Relaxed crystal structures

Bi10Te3 (R-3m), relaxed in HSE06+D3:
{"group": "R-3m", "cell": {"a": 4.416, "c": 76.161}, "sites": [["Bi", "6c", 0, 0, 0.0782], ["Bi", "6c", 0, 0, 0.1513], ["Bi", "6c", 0, 0, 0.2339], ["Bi", "6c", 0, 0, 0.3078], ["Bi", "6c", 0, 0, 0.4636], ["Te", "3a", 0, 0, 0], ["Te", "6c", 0, 0, 0.3806]]}

Si2Te (P2/c), relaxed in HSE06+D3:
{"group": "P2/n", "cell": {"a": 3.877, "b": 7.589, "c": 4.96, "beta": 101.86}, "sites": [["Si", "4g", 0.0345, 0.1316, 0.8854], ["Te", "2e", 0.25, 0.3584, 0.25]]}

Ge2Te3 (C2), relaxed in HSE06+D3:
{"group": "C2", "cell": {"a": 7.481, "b": 11.933, "c": 7.264, "beta": 74.82}, "sites": [["Ge", "4c", 0.1674, 0.3333, 0.9441], ["Ge", "4c", -0.0501, 0.6485, 0.1721], ["Te", "4c", 0.2145, -0.007, 0.2968], ["Te", "4c", 0.7587, 0.154, 0.2633], ["Te", "4c", 0.7686, 0.8325, 0.2584]]}

Ge2Te3 (C2), relaxed in r2SCAN:
{"group": "C2", "cell": {"a": 7.864, "b": 12.249, "c": 7.725, "beta": 75.21}, "sites": [["Ge", "4c", 0.1604, 0.3333, 0.9455], ["Ge", "4c", -0.0515, 0.6542, 0.1617], ["Te", "4c", 0.2452, -0.0084, 0.2875], ["Te", "4c", 0.7384, 0.1655, 0.2623], ["Te", "4c", 0.7694, 0.8335, 0.2374]]}

ThTe3 (P21/m), relaxed in HSE06+D3:
{"group": "P2_1/m", "cell": {"a": 6.074, "b": 4.322, "c": 10.139, "beta": 97.83}, "sites": [["Th", "2e", 0.2148, 0.25, 0.3367], ["Te", "2e", 0.0642, 0.25, 0.8365], ["Te", "2e", 0.6162, 0.25, 0.8555], ["Te", "2e", 0.7347, 0.25, 0.4333]]}
